Relaxed structures from a DFT study of an O vacancy in a stack of amorphous HfO2 between TiN(111) electrodes with 5.2 more O per nm²

They can include metastable forms and reference structures, such as a clean host or a free molecule. Learned potentials proposed many of the starting structures, and made any amorphous part.

A periodic cell (Hf53N45O117Ti60, net moment 1 μB), relaxed in r2SCAN:
275
Lattice="10.79 0 0 0.415 10.782 0 -0.3295 0.1799 26.0816" pbc="T T T"
Ti 7.984 1.793 0.043
Ti 8.853 4.648 0.009
Ti 4.68 8.978 0.039
Ti 7.544 9.753 0.04
Ti 5.852 3.961 0.073
Ti 6.651 6.799 0.055
N 8.408 0.116 1.127
N 0.483 0.83 1.114
N 3.36 1.541 1.101
N 6.28 2.253 1.113
N 1.303 3.719 1.081
N 4.176 4.451 1.086
N 7.141 5.13 1.13
N 10.031 5.872 1.127
N 2.151 6.6 1.082
N 7.94 8.027 1.116
N 10.853 8.729 1.084
N 2.971 9.494 1.074
N 5.897 10.196 1.146
N 9.198 3.001 1.153
N 5.034 7.311 1.16
Ti 6.703 0.606 2.319
Ti 9.616 1.311 2.293
Ti 1.715 2.031 2.298
Ti 4.624 2.751 2.295
Ti 7.527 3.47 2.326
Ti 10.443 4.205 2.307
Ti 2.555 4.921 2.276
Ti 5.437 5.629 2.307
Ti 8.366 6.343 2.312
Ti 0.479 7.077 2.273
Ti 3.388 7.781 2.29
Ti 6.295 8.501 2.324
Ti 9.21 9.222 2.309
Ti 1.312 9.95 2.291
Ti 4.213 10.674 2.29
N 1.726 8.276 3.541
N 2.138 0.37 3.55
N 5.035 1.082 3.569
N 7.951 1.803 3.572
N 0.065 2.524 3.563
N 2.959 3.238 3.55
N 5.867 3.951 3.569
N 8.786 4.668 3.573
N 0.891 5.397 3.555
N 3.791 6.118 3.552
N 6.706 6.826 3.57
N 9.612 7.545 3.556
N 4.625 9.003 3.561
N 7.538 9.701 3.57
N 10.447 10.427 3.557
Ti 8.36 0.133 4.821
Ti 0.475 0.844 4.822
Ti 3.372 1.562 4.848
Ti 6.273 2.273 4.83
Ti 9.197 2.989 4.841
Ti 1.307 3.717 4.837
Ti 4.206 4.433 4.793
Ti 7.134 5.17 4.833
Ti 10.012 5.865 4.833
Ti 2.134 6.596 4.799
Ti 5.043 7.327 4.826
Ti 7.953 8.022 4.829
Ti 10.869 8.757 4.816
Ti 2.967 9.481 4.819
Ti 5.874 10.195 4.837
N 6.7 0.59 5.979
N 9.603 1.335 6.038
N 1.724 2.065 6.038
N 4.613 2.753 6.024
N 7.521 3.494 6.023
N 2.534 4.915 5.958
N 5.472 5.657 5.989
N 8.353 6.33 6.008
N 0.471 7.087 6.003
N 3.398 7.817 5.982
N 9.201 9.233 5.974
N 1.299 9.92 6.01
N 4.221 10.68 6.042
N 10.441 4.21 6.058
N 6.297 8.502 6.052
Ti 3.762 6.092 7.032
Ti 2.1 0.351 7.097
Ti 7.867 1.808 7.12
Ti 5.819 3.985 7.142
Ti 9.565 7.543 7.054
Ti 1.789 8.226 7.138
Ti 7.569 9.734 7.129
Ti 10.414 10.426 7.101
Ti 5.116 1.072 7.162
Ti 0.082 2.539 7.154
Ti 2.982 3.334 7.162
Ti 8.765 4.695 7.209
Ti 0.933 5.447 7.156
Ti 6.733 6.792 7.195
Ti 4.622 9.015 7.178
O 3.369 1.555 8.321
O 5.02 7.289 8.314
O 6.281 2.404 8.41
O 9.052 2.924 8.39
O 1.337 3.811 8.39
O 4.177 4.594 8.404
O 10.021 5.978 8.411
O 2.878 9.515 8.412
O 6.016 10.075 8.429
O 8.372 0.108 8.512
O 0.395 0.715 8.508
O 7.096 5.037 8.454
O 2.305 6.525 8.494
O 10.87 8.761 8.456
O 8.065 8.127 8.573
Hf 9.362 1.438 9.773
Hf 4.055 6.381 9.797
Hf 1.438 9.944 9.843
Hf 9.955 7.473 9.851
Hf 6.823 3.685 10.051
Hf 7.059 9.292 10.129
Hf 3.69 1.297 10.197
Hf 1.121 4.421 10.328
O 10.623 2.904 10.363
O 7.7 1.933 10.823
O 5.411 5.13 10.768
O 5.094 2.565 10.894
O 0.257 6.145 10.907
O 3.163 7.838 10.924
O 5.751 8.053 10.917
O 5.545 10.744 10.884
O 0.583 8.557 10.973
O 2.979 10.626 11
O 10.662 0.457 11.075
O 2.472 2.724 11.098
O 8.231 4.911 11.23
O 8.564 8.034 11.16
O 2.759 5.358 11.319
O 7.74 10.229 11.93
Hf 4.409 9.209 12.019
Hf 0.653 2.097 12.125
Hf 1.632 7.134 12.132
Hf 6.239 1.256 12.235
Hf 4.081 3.897 12.25
Hf 6.722 5.823 12.295
O 0.441 4.134 12.388
O 9.658 2.27 13.018
Hf 9.235 4.316 13.052
O 2.525 8.872 13.057
Hf 8.752 8.856 13.094
O 5.163 5.137 13.425
O 10.691 7.978 13.431
O 5.2 10.616 13.432
O 4.777 2.351 13.524
O 7.498 7.282 13.524
O 1.559 1.047 13.567
O 4.888 7.95 13.563
O 9.852 10.503 13.706
O 2.745 3.67 13.87
Hf 1.024 9.963 13.96
O 2.097 6.482 14.121
O 7 1.339 14.228
Hf 6.333 3.64 14.49
O 9.657 5.579 14.648
Hf 9.002 1.389 14.74
O 8.46 3.399 14.748
Hf 3.026 1.789 14.814
Hf 3.29 8.212 14.935
O 7.737 9.441 14.943
Hf 6.268 7.403 15.174
Hf 6.086 10.771 15.223
Hf 0.309 6.9 15.332
O 2.703 10.19 15.329
Hf 2.973 4.906 15.519
O 6.817 5.505 15.557
O 4.337 6.591 15.744
O 4.728 3.893 15.788
O 5.172 9.056 15.876
O 4.334 1.077 16.195
O 1.106 5.164 16.305
O 10.155 8.429 16.275
O 2.331 2.766 16.365
Hf 8.614 4.686 16.386
O 1.958 7.528 16.587
O 8.541 1.028 16.692
O 7.045 3.243 16.745
Hf 1.306 9.518 16.817
Hf 8.735 9.666 16.948
O 7.279 8.039 17.05
O 9.981 3.348 17.19
O 6.854 10.678 17.349
O 9.836 6.059 17.438
Hf 5.5 4.702 17.56
O 3.399 5.055 17.634
O 1.67 0.474 17.73
O 3.466 9.017 17.802
Hf 10.605 1.525 17.905
O 7.412 5.359 17.938
O 10.49 10.337 17.932
Hf 5.487 9.163 18.017
Hf 3.219 1.898 18.149
Hf 7.173 1.818 18.231
Hf 0.499 4.69 18.226
Hf 3.074 6.989 18.238
O 5.204 2.777 18.321
O 5.158 7.036 18.329
Hf 8.323 6.98 18.548
O 8.74 9.019 18.944
O 1.143 2.814 18.955
O 1.234 8.714 19.038
O 4.619 10.86 19.028
O 9.064 1.641 19.29
O 1.597 6 19.371
Hf 2.703 10.143 19.51
O 7.282 3.392 19.738
O 5.167 5.018 19.811
O 9.9 4.627 19.866
O 6.325 1.096 19.957
O 3.439 2.763 20.034
O 6.001 8.833 19.977
Hf 10.435 9.607 19.951
O 0.545 0.386 20.134
O 3.454 7.826 20.168
O 7.566 6.608 20.327
Hf 5.383 3.058 20.467
Hf 5.37 6.854 20.564
Hf 8.924 3.077 20.813
Hf 1.812 1.93 20.897
Hf 5.582 10.611 20.991
O 10.74 7.867 21.091
Hf 9.458 6.252 21.195
Hf 1.893 6.872 21.212
O 3.264 10.827 21.485
O -0.055 2.621 21.867
O 4.933 1.609 22.033
O 3.6 6.078 21.982
O 10.096 10.244 22.042
O 8.538 4.68 22.203
O 0.577 5.581 22.182
O 7.31 10.234 22.233
O 7.758 2.109 22.357
O 2.494 3.365 22.444
O 5.613 4.083 22.431
O 6.225 6.816 22.462
O 1.804 8.482 22.496
O 5.043 9.13 22.487
O 8.839 7.602 22.664
Hf 8.44 0.444 23.227
Hf 7.033 8.511 23.206
Hf 10.643 8.577 23.233
Hf 0.673 3.824 23.33
Hf 3.32 9.549 23.312
Hf 3.759 4.679 23.36
Hf 7.103 5.279 23.432
Hf 5.945 2.287 23.554
O 8.866 9.452 24.502
O 2.183 5.03 24.648
O 0.907 9.966 24.629
O 6.555 0.731 24.707
O 4.345 2.977 24.71
O 5.145 5.654 24.715
O 9.267 1.444 24.81
O 1.29 2.343 24.767
O 7.142 3.648 24.756
O 10.123 4.351 24.802
O 7.908 6.502 24.835
O 0.119 7.291 24.791
O 3.181 8.08 24.79
O 3.859 10.826 24.781
O 6.061 8.671 24.934
Ti 1.759 0.597 25.979
Ti 0.544 5.618 26.033
Ti 3.494 6.376 26.033
Ti 1.418 8.46 26.038
Ti 4.674 1.227 26.059
Ti 10.499 2.664 26.062
Ti 2.625 3.364 26.056
Ti 9.261 7.672 26.067
Ti 10.185 10.593 26.051

A periodic cell (Hf53N45O117Ti60, net moment 1.9 μB), relaxed in r2SCAN:
275
Lattice="10.79 0 0 0.415 10.782 0 -0.3295 0.1799 26.0816" pbc="T T T"
Ti 7.978 1.774 0.046
Ti 8.845 4.637 0.013
Ti 4.677 8.962 0.04
Ti 7.545 9.733 0.04
Ti 5.849 3.944 0.074
Ti 6.652 6.785 0.055
N 8.407 0.099 1.132
N 0.481 0.813 1.118
N 3.36 1.525 1.099
N 6.277 2.235 1.117
N 1.301 3.702 1.085
N 4.173 4.433 1.089
N 7.14 5.113 1.133
N 10.029 5.854 1.133
N 2.15 6.584 1.089
N 7.94 8.009 1.119
N 10.852 8.712 1.088
N 2.969 9.477 1.075
N 5.898 10.178 1.148
N 9.196 2.982 1.154
N 5.035 7.294 1.164
Ti 6.705 0.586 2.325
Ti 9.616 1.291 2.306
Ti 1.711 2.011 2.304
Ti 4.624 2.73 2.298
Ti 7.525 3.449 2.331
Ti 10.442 4.184 2.314
Ti 2.553 4.901 2.284
Ti 5.44 5.608 2.308
Ti 8.366 6.325 2.317
Ti 0.479 7.058 2.279
Ti 3.387 7.762 2.294
Ti 6.298 8.482 2.327
Ti 9.21 9.205 2.317
Ti 1.313 9.932 2.298
Ti 4.214 10.654 2.293
N 1.728 8.254 3.55
N 2.138 0.348 3.562
N 5.038 1.06 3.577
N 7.955 1.778 3.587
N 0.065 2.499 3.575
N 2.958 3.212 3.557
N 5.871 3.926 3.576
N 8.789 4.641 3.584
N 0.892 5.371 3.563
N 3.796 6.094 3.559
N 6.713 6.803 3.578
N 9.617 7.523 3.566
N 4.628 8.984 3.565
N 7.544 9.681 3.584
N 10.45 10.406 3.573
Ti 8.372 0.111 4.846
Ti 0.477 0.822 4.844
Ti 6.278 2.245 4.845
Ti 4.21 4.4 4.796
Ti 7.142 5.141 4.84
Ti 10.023 5.839 4.839
Ti 2.137 6.571 4.805
Ti 5.048 7.3 4.826
Ti 7.963 7.997 4.839
Ti 10.873 8.734 4.837
Ti 2.975 9.453 4.827
Ti 5.88 10.171 4.85
Ti 3.377 1.54 4.856
Ti 9.199 2.955 4.87
Ti 1.305 3.685 4.854
N 6.714 0.574 6.01
N 4.614 2.72 6.026
N 2.538 4.881 5.972
N 5.482 5.628 5.993
N 8.359 6.297 6.015
N 0.472 7.056 6.019
N 3.412 7.789 5.979
N 9.22 9.212 6.003
N 1.298 9.902 6.045
N 9.602 1.304 6.064
N 1.721 2.039 6.057
N 7.535 3.453 6.052
N 10.448 4.168 6.081
N 6.308 8.48 6.056
N 4.23 10.65 6.054
Ti 3.772 6.071 7.026
Ti 2.127 0.333 7.108
Ti 5.823 3.939 7.123
Ti 9.555 7.506 7.064
Ti 1.81 8.177 7.133
Ti 7.575 9.697 7.136
Ti 5.119 1.048 7.181
Ti 7.895 1.776 7.191
Ti 0.065 2.487 7.203
Ti 2.989 3.279 7.171
Ti 8.789 4.674 7.218
Ti 0.935 5.417 7.168
Ti 6.74 6.782 7.206
Ti 4.638 8.973 7.197
Ti 10.411 10.426 7.163
O 3.389 1.523 8.376
O 6.255 2.407 8.448
O 1.33 3.772 8.423
O 4.196 4.516 8.418
O 7.113 5.026 8.441
O 10.001 5.954 8.434
O 5.018 7.237 8.353
O 2.903 9.454 8.384
O 6.028 10.047 8.419
O 9.108 2.825 8.486
O 2.301 6.47 8.477
O 10.95 8.747 8.522
O 0.374 0.73 8.632
O 8.092 8.099 8.555
O 8.373 0.059 8.726
Hf 4.033 6.215 9.766
Hf 1.512 9.949 9.789
Hf 10.069 7.463 9.851
Hf 9.386 1.445 10.022
Hf 6.756 3.779 10.013
Hf 7.249 9.4 10.09
Hf 3.761 1.286 10.248
Hf 1.133 4.315 10.355
O 10.608 2.897 10.575
O 7.646 2.102 10.843
O 5.483 5.216 10.817
O 0.417 6.167 10.824
O 3.174 10.432 10.873
O 5.708 10.806 10.859
O 3.339 7.648 10.989
O 6.009 8.15 11.003
O 2.425 2.634 11.105
O 5.103 2.628 11.055
O 8.779 8.21 11.109
O 0.79 8.641 11.146
O 0.068 0.417 11.351
O 8.033 4.976 11.39
O 2.767 5.205 11.376
O 8.002 10.372 11.885
Hf 4.553 9.145 11.955
Hf 1.752 7.003 12.179
Hf 6.35 1.215 12.278
Hf 0.694 2.262 12.543
Hf 3.801 3.615 12.487
O 0.336 4.332 12.535
Hf 6.439 5.868 12.519
O 9.408 2.287 12.8
Hf 9.138 4.296 13.026
O 2.718 8.738 13.069
Hf 8.845 8.91 13.085
Hf 1.076 10.098 13.102
O 2.11 0.832 13.19
O 5.447 10.409 13.318
O 7.649 7.298 13.399
O 4.91 4.917 13.466
O 10.812 7.948 13.475
O 4.982 2.279 13.552
O 5.017 7.659 13.592
O 9.962 10.398 13.905
O 2.477 3.316 13.979
O 2.073 6.4 14.166
O 7.038 1.35 14.307
Hf 9.415 1.475 14.719
Hf 6.275 3.516 14.656
O 9.544 5.621 14.661
O 8.46 3.406 14.786
O 7.693 9.393 14.891
Hf 3.354 8.113 14.956
Hf 6.504 7.629 15.086
O 2.094 9.948 15.135
Hf 5.451 0.239 15.161
Hf 1.915 1.362 15.208
O 6.806 5.629 15.269
Hf 0.168 6.842 15.331
Hf 2.847 4.68 15.587
O 5.098 9.092 15.748
O 4.682 3.912 15.902
O 4.024 6.54 16.005
O 3.876 1.005 16.057
O 10.17 8.615 16.125
Hf 8.544 4.758 16.356
O 1.047 5.258 16.353
O 1.782 7.674 16.43
O 2.072 2.89 16.582
O 8.544 1.105 16.667
O 6.978 3.348 16.756
Hf 1.146 9.561 16.922
Hf 8.65 9.798 16.859
O 7.205 8.172 17.057
O 6.732 10.792 17.203
O 9.873 3.474 17.281
O 9.768 6.192 17.362
O 1.652 0.508 17.668
Hf 5.378 4.764 17.666
O 3.387 9.044 17.673
Hf 10.559 1.618 17.833
O 3.251 4.948 17.77
O 7.277 5.538 17.79
Hf 5.411 9.21 17.935
O 10.401 10.435 17.939
Hf 2.993 6.988 18.076
Hf 7.177 1.878 18.206
Hf 3.163 1.961 18.191
O 5.164 2.774 18.333
Hf 0.494 4.687 18.258
O 5.056 7.033 18.32
Hf 8.269 7.078 18.527
O 1.165 8.796 18.933
O 8.687 9.103 18.872
O 1.087 2.833 19.045
O 4.584 10.86 18.986
O 9.027 1.657 19.3
O 1.501 6.114 19.319
Hf 2.687 10.151 19.503
O 7.266 3.438 19.695
O 5.151 5.024 19.837
O 6.316 1.095 19.913
O 9.874 4.67 19.852
O 5.966 8.843 19.881
Hf 10.364 9.669 19.954
O 3.43 2.766 20.087
O 3.379 7.868 20.075
O 0.558 0.35 20.173
O 7.539 6.637 20.29
Hf 5.386 3.038 20.477
Hf 5.297 6.898 20.542
Hf 8.911 3.092 20.802
Hf 1.793 1.925 20.924
O 10.73 7.916 21.042
Hf 5.583 10.598 20.96
Hf 9.435 6.286 21.159
Hf 1.867 6.895 21.176
O 3.286 10.805 21.465
O -0.074 2.646 21.864
O 3.588 6.116 21.946
O 4.945 1.582 22.022
O 10.055 10.26 22.038
O 8.52 4.708 22.175
O 0.56 5.609 22.157
O 7.288 10.209 22.208
O 7.737 2.119 22.33
O 2.48 3.384 22.446
O 5.587 4.072 22.429
O 6.226 6.794 22.428
O 5.035 9.065 22.417
O 1.793 8.492 22.482
O 8.842 7.617 22.645
Hf 8.396 0.456 23.235
Hf 7.025 8.486 23.191
Hf 10.636 8.593 23.237
Hf 0.661 3.849 23.331
Hf 3.746 4.707 23.343
Hf 3.338 9.511 23.303
Hf 7.088 5.265 23.424
Hf 5.91 2.285 23.569
O 8.864 9.443 24.498
O 2.173 5.036 24.64
O 0.897 9.955 24.63
O 6.563 0.713 24.688
O 4.316 2.985 24.705
O 7.133 3.632 24.748
O 5.139 5.645 24.708
O 9.262 1.433 24.806
O 1.279 2.344 24.756
O 10.112 4.345 24.804
O 7.901 6.493 24.818
O 0.112 7.286 24.783
O 3.182 8.058 24.78
O 3.861 10.803 24.764
O 6.053 8.66 24.919
Ti 1.757 0.583 25.978
Ti 0.544 5.609 26.037
Ti 3.488 6.36 26.037
Ti 1.414 8.443 26.04
Ti 4.676 1.209 26.054
Ti 10.498 2.645 26.062
Ti 2.617 3.349 26.053
Ti 9.258 7.656 26.068
Ti 10.18 10.58 26.054

A periodic cell (Hf53N45O117Ti60, net moment 1 μB), relaxed in r2SCAN:
275
Lattice="10.79 0 0 0.415 10.782 0 -0.3295 0.1799 26.0816" pbc="T T T"
Ti 7.971 1.768 0.047
Ti 8.836 4.631 0.015
Ti 4.664 8.957 0.039
Ti 7.526 9.735 0.039
Ti 5.839 3.944 0.074
Ti 6.636 6.779 0.052
N 8.391 0.093 1.133
N 0.466 0.806 1.117
N 3.344 1.518 1.102
N 6.264 2.233 1.113
N 1.288 3.698 1.086
N 4.16 4.429 1.089
N 7.127 5.111 1.134
N 10.015 5.851 1.135
N 2.136 6.579 1.086
N 7.926 8.006 1.116
N 10.838 8.708 1.087
N 2.954 9.471 1.075
N 5.88 10.175 1.149
N 9.182 2.98 1.157
N 5.02 7.29 1.163
Ti 6.688 0.584 2.32
Ti 9.599 1.289 2.302
Ti 1.699 2.006 2.302
Ti 4.608 2.728 2.297
Ti 7.512 3.45 2.331
Ti 10.427 4.183 2.316
Ti 2.539 4.899 2.284
Ti 5.423 5.605 2.309
Ti 8.35 6.321 2.317
Ti 0.463 7.054 2.28
Ti 3.371 7.758 2.293
Ti 6.28 8.479 2.325
Ti 9.194 9.201 2.313
Ti 1.295 9.927 2.295
Ti 4.197 10.651 2.292
N 1.709 8.25 3.548
N 2.12 0.344 3.558
N 5.019 1.059 3.571
N 7.935 1.778 3.579
N 10.838 2.499 3.571
N 2.94 3.212 3.554
N 5.851 3.928 3.571
N 8.771 4.643 3.58
N 0.876 5.37 3.562
N 3.776 6.093 3.557
N 6.692 6.802 3.574
N 9.598 7.52 3.562
N 4.608 8.979 3.563
N 7.523 9.679 3.575
N 10.43 10.403 3.565
Ti 8.345 0.108 4.83
Ti 0.457 0.82 4.832
Ti 6.259 2.248 4.832
Ti 4.186 4.404 4.797
Ti 7.12 5.142 4.838
Ti 10.001 5.839 4.841
Ti 2.118 6.567 4.808
Ti 5.025 7.298 4.825
Ti 7.94 7.994 4.835
Ti 10.85 8.731 4.824
Ti 2.951 9.451 4.824
Ti 5.855 10.171 4.84
Ti 3.355 1.541 4.851
Ti 9.179 2.961 4.859
Ti 1.288 3.687 4.851
N 6.685 0.573 5.991
N 1.704 2.04 6.049
N 4.593 2.724 6.021
N 7.512 3.461 6.036
N 2.519 4.884 5.973
N 5.458 5.633 5.995
N 8.338 6.3 6.017
N 0.45 7.052 6.019
N 3.384 7.788 5.984
N 6.277 8.479 6.046
N 9.19 9.209 5.982
N 1.275 9.898 6.025
N 4.206 10.65 6.046
N 9.581 1.304 6.051
N 10.429 4.174 6.073
Ti 3.749 6.075 7.037
Ti 2.092 0.329 7.099
Ti 5.805 3.945 7.114
Ti 9.532 7.524 7.069
Ti 1.771 8.187 7.136
Ti 7.544 9.695 7.117
Ti 10.39 10.406 7.131
Ti 5.095 1.048 7.167
Ti 7.86 1.782 7.155
Ti 0.052 2.492 7.183
Ti 2.966 3.287 7.173
Ti 8.769 4.667 7.209
Ti 0.92 5.41 7.175
Ti 6.723 6.797 7.204
Ti 4.607 8.978 7.194
O 4.996 7.246 8.345
O 3.364 1.528 8.35
O 6.224 2.415 8.437
O 9.086 2.839 8.418
O 1.315 3.772 8.441
O 4.198 4.525 8.436
O 7.098 5.03 8.441
O 10.004 5.943 8.417
O 2.859 9.463 8.367
O 5.989 10.072 8.397
O 0.364 0.718 8.531
O 2.283 6.486 8.491
O 8.015 8.1 8.506
O 10.863 8.741 8.453
O 8.318 0.075 8.632
Hf 4.048 6.23 9.788
Hf 1.467 9.962 9.816
Hf 9.304 1.427 9.934
Hf 10.089 7.404 9.876
Hf 6.698 3.786 10.003
Hf 7.207 9.409 10.069
Hf 3.744 1.316 10.226
Hf 1.106 4.257 10.398
O 10.524 2.877 10.524
O 7.601 2.12 10.792
O 3.138 10.486 10.843
O 5.27 0.083 10.852
O 5.512 5.269 10.857
O 0.822 8.417 10.867
O 5.061 2.687 11.033
O 0.256 6.016 10.998
O 3.37 7.66 11.014
O 5.947 8.223 10.951
O -0.099 0.357 11.139
O 2.382 2.606 11.137
O 8.767 8.236 11.051
O 2.745 5.218 11.347
O 8.066 4.986 11.458
O 7.966 10.389 11.854
Hf 4.524 9.205 11.973
Hf 1.757 7.057 12.124
Hf 6.337 1.25 12.266
Hf 0.572 1.959 12.39
Hf 3.773 3.648 12.514
O 0.453 4.012 12.59
Hf 6.498 5.802 12.594
O 9.329 2.21 12.769
Hf 9.268 4.254 12.985
O 2.627 8.812 13.043
Hf 8.805 8.915 13.045
O 2.037 0.836 13.279
O 5.442 10.491 13.324
O 7.576 7.367 13.383
O 10.749 8.021 13.353
O 5.005 2.327 13.519
O 4.84 4.97 13.489
O 4.997 7.805 13.551
Hf 1.079 9.993 13.878
O 9.823 10.426 13.968
O 2.63 3.344 14.135
O 2.144 6.432 14.117
O 7.064 1.362 14.318
O 9.662 5.633 14.586
Hf 9.315 1.471 14.746
O 8.542 3.413 14.739
Hf 6.29 3.5 14.679
Hf 3.363 8.152 14.919
O 7.637 9.393 14.922
O 6.926 5.553 15.026
Hf 6.401 7.561 15.127
Hf 5.554 0.16 15.19
Hf 2.251 1.488 15.225
Hf 0.31 6.942 15.252
O 2.691 10.126 15.332
Hf 2.987 4.85 15.566
O 4.375 6.606 15.828
O 5.142 9.125 15.821
O 4.761 3.957 15.951
O 4.091 1.152 16.132
O 1.086 5.248 16.247
Hf 8.64 4.75 16.294
O 10.109 8.415 16.268
O 1.954 7.578 16.528
O 8.605 1.077 16.698
O 2.149 2.947 16.681
O 7.075 3.329 16.741
Hf 1.28 9.521 16.811
Hf 8.706 9.742 16.856
O 7.223 8.162 17.079
O 9.98 3.383 17.185
O 6.806 10.791 17.272
O 9.827 6.026 17.478
O 7.273 5.612 17.596
O 1.7 0.517 17.667
Hf 5.407 4.8 17.721
O 3.304 5.114 17.69
O 3.465 9.06 17.792
Hf 10.601 1.551 17.915
O 10.497 10.359 17.894
Hf 5.483 9.208 17.977
Hf 0.585 4.652 18.146
Hf 3.214 1.948 18.234
Hf 7.202 1.868 18.201
Hf 3.002 7.069 18.247
O 5.2 2.799 18.353
O 5.084 7.049 18.384
Hf 8.333 7.044 18.491
O 8.735 9.068 18.882
O 1.24 8.718 18.963
O 4.634 10.877 19.04
O 1.096 2.803 19.081
O 9.056 1.647 19.297
O 1.55 6.034 19.379
Hf 2.714 10.147 19.508
O 7.297 3.459 19.678
O 6.357 1.12 19.948
O 9.922 4.627 19.86
O 5.159 5.024 19.859
O 6.014 8.845 19.939
Hf 10.43 9.592 19.915
O 0.554 0.355 20.113
O 3.453 2.773 20.112
O 7.56 6.585 20.231
O 3.412 7.879 20.194
Hf 5.422 3.035 20.489
Hf 5.34 6.906 20.569
Hf 8.944 3.101 20.785
Hf 1.799 1.92 20.933
Hf 5.613 10.608 20.976
Hf 9.456 6.25 21.137
O 10.754 7.869 21.062
Hf 1.879 6.843 21.232
O 3.262 10.801 21.49
O -0.082 2.599 21.895
O 4.947 1.584 22.037
O 3.608 6.082 21.988
O 10.098 10.234 22.016
O 8.526 4.694 22.171
O 0.556 5.579 22.197
O 7.321 10.223 22.223
O 7.743 2.115 22.34
O 5.607 4.069 22.441
O 6.264 6.804 22.432
O 5.063 9.089 22.447
O 2.47 3.36 22.461
O 1.796 8.46 22.517
O 8.846 7.594 22.631
Hf 8.451 0.45 23.195
Hf 7.055 8.502 23.21
Hf 10.634 8.565 23.226
Hf 0.653 3.819 23.343
Hf 3.344 9.508 23.295
Hf 3.752 4.669 23.363
Hf 7.104 5.265 23.421
Hf 5.943 2.275 23.569
O 8.845 9.446 24.475
O 0.872 9.948 24.64
O 6.538 0.712 24.71
O 4.331 2.961 24.709
O 2.172 5.017 24.653
O 5.137 5.642 24.711
O 9.248 1.425 24.81
O 1.271 2.327 24.771
O 7.136 3.635 24.758
O 10.101 4.335 24.811
O 7.899 6.494 24.826
O 0.099 7.276 24.791
O 3.172 8.056 24.791
O 3.843 10.795 24.769
O 6.045 8.652 24.925
Ti 1.743 0.574 25.979
Ti 0.53 5.602 26.038
Ti 3.479 6.354 26.035
Ti 1.399 8.439 26.04
Ti 4.657 1.203 26.06
Ti 10.482 2.642 26.068
Ti 2.607 3.344 26.059
Ti 9.25 7.648 26.072
Ti 10.164 10.574 26.052
